Relaxed surfaces of MoSi2 (I4/mmm)

Miller indices refer to the conventional cell with roughly a = 3.2 Å, c = 7.9 Å. A slab's termination, or an adsorbate's site, needn't be the most stable one. Unless it was free, the lattice is the bulk crystal's, which may come from another functional.

A (110) slab with C added as an adsorbate (CMo12Si24), relaxed in RPBE with the first 18 atoms held:
37
Lattice="-6.8428 3.9558 0 -0.0088 -7.9115 0 0 0 21.4338" pbc="T T F"
Si -4.599 -2.619 6.046
Si -0.034 -2.619 6.046
Si -6.818 -1.337 6.046
Si -2.253 -1.337 6.046
Si -2.312 1.337 6.046
Si -4.531 2.619 6.046
Mo -2.287 -3.956 6.134
Mo -4.565 0 6.134
Mo 0 0 6.134
Si -1.157 -4.609 8.306
Si -3.416 -3.303 8.306
Mo -5.708 -1.978 8.341
Mo -1.143 -1.978 8.341
Si -3.435 -0.653 8.306
Si -5.694 0.653 8.306
Si -1.13 0.653 8.306
Mo -3.421 1.978 8.341
Si -5.713 3.303 8.306
Mo -0.009 -7.91 10.589
Si -4.565 -5.262 10.607
Mo -2.291 -3.949 10.589
Si -4.572 -2.626 10.638
Si -0.006 -2.63 10.63
Si -6.846 -1.324 10.63
Si -2.281 -1.328 10.638
Mo -4.561 -0.005 10.589
Si -2.288 1.307 10.608
Mo -3.43 -5.932 12.756
Mo -1.092 -2.031 12.822
Mo -5.76 -1.921 12.823
Si -1.33 -4.743 12.894
Si -5.715 -4.54 12.892
Si -3.469 -3.32 12.915
Si -3.381 -0.633 12.915
Si -1.134 0.587 12.894
Si -5.518 0.789 12.895
C -0.005 -3.953 13.802

A (110) slab with C added as an adsorbate (CMo12Si24), relaxed in RPBE with the first 18 atoms held:
37
Lattice="-6.8428 3.9558 0 -0.0088 -7.9115 0 0 0 21.4338" pbc="T T F"
Si -4.599 -2.619 6.046
Si -0.034 -2.619 6.046
Si -6.818 -1.337 6.046
Si -2.253 -1.337 6.046
Si -2.312 1.337 6.046
Si -4.531 2.619 6.046
Mo -2.287 -3.956 6.134
Mo -4.565 0 6.134
Mo 0 0 6.134
Si -1.157 -4.609 8.306
Si -3.416 -3.303 8.306
Mo -5.708 -1.978 8.341
Mo -1.143 -1.978 8.341
Si -3.435 -0.653 8.306
Si -5.694 0.653 8.306
Si -1.13 0.653 8.306
Mo -3.421 1.978 8.341
Si -5.713 3.303 8.306
Mo -0.013 -7.908 10.583
Mo -2.292 -3.954 10.6
Si -4.588 -2.628 10.569
Si -6.84 -1.326 10.568
Mo -4.572 -0.001 10.582
Si -4.561 2.637 10.649
Si -0.016 -2.634 10.653
Si -2.285 -1.322 10.651
Si -2.292 1.325 10.651
Mo -3.414 -5.887 12.834
Mo -5.717 -1.975 12.758
Mo -1.177 -2.02 12.836
Si -0.967 -4.72 12.899
Si -3.623 -3.184 12.902
Si -3.47 -0.597 12.911
Si -1.109 0.603 12.911
Si -5.643 0.658 12.911
Si -5.78 3.303 12.91
C -2.296 -3.956 13.834
